Computed properties of CuNi2AlTe4 (I-4)

This crystal was derived from Cu3AlTe4 (I-42m; itself a constructed crystal) by replacing 66.7% of the Cu by Ni in an ordered pattern.

Method
Structure relaxed by r2SCAN in the program VASP. Relaxed separately: PBEsol (VASP), the machine-learned potential PET-OMat-S and BEEF-vdW (VASP).

Computing times, on virtual CPUs of a shared AMD EPYC server
Method | k-points | One run
r2SCAN (VASP) | 9×9×9 | not given
r2SCAN (GPAW) | 9×9×9 | 16 min on 8 CPUs
PBEsol (VASP) | 9×9×9 | not given
BEEF-vdW (VASP) | 9×9×9 | not given
PET-OMat-S | n/a | under 1 s on 1 CPU
PBEsol+DMFT (w2dynamics) | 6×6×6 | not given
One run is the wall time to compute the 8-atom cell from scratch, at fixed geometry with those k-points, plus any analysis of its bands, orbitals and charges, which differs between methods. DMFT's k-points and times are for primitive cells, which can have fewer atoms, and one run covers its bands and all the iterations of its loop.

The properties listed below are for a state with no moment on Ni. BEEF-vdW is a GGA with nonlocal correlation for dispersion forces, fitted with surface chemistry in mind. The density of states is a broadened average over interpolated bands, and can be 20% or more from the value at the Fermi level itself.

Structure
The crystal is tetragonal (I-4). Its primitive cell in fractional coordinates:
a, b, c = 7.169, 7.169, 7.169 Å; α, β, γ = 131.91°, 131.91°, 70.36°
Al 0.5 0.5 0
Ni 0 0 0
Ni 0.25 0.75 0.5
Cu 0.75 0.25 0.5
Te 0.8983 0.3712 0.0127
Te 0.6288 0.6415 0.5271
Te 0.3585 0.8856 0.9873
Te 0.1144 0.1017 0.4729

Properties
Method | Formation energy (eV/atom) | Volume per atom (Å³) | Bulk modulus (GPa) | Density of states within 0.4 eV of E_F (states/eV per atom)
r2SCAN | −0.211 | 24.99 | n/a | 0.72
PBEsol | −0.129 | 24.47 | n/a | 0.71
PET-OMat-S | −0.169 | 25.50 | 59 | n/a
BEEF-vdW | −0.156 | 26.32 | n/a | 0.81

It has no band gap in r2SCAN, and the states at the Fermi level are mainly Ni d and Te p. Dynamical mean-field theory (PBEsol+DMFT in w2dynamics; U = 8.5 eV and J = 0.93 eV on Ni d; a static U of 2 eV on Te p) describes the paramagnet at 600 K. Such results depend on U and J, and some true Mott insulators stay metals. The paramagnet is a Fermi liquid. It has a mass enhancement of 1.5 and no large unscreened d moment.

Stability
At 0 K, PET-OMat-S finds no imaginary vibration in a supercell of 64 atoms. Its r2SCAN energy of mixing from Cu3AlTe4 and Ni3AlTe4 in the I-42m structure is +4 meV/atom.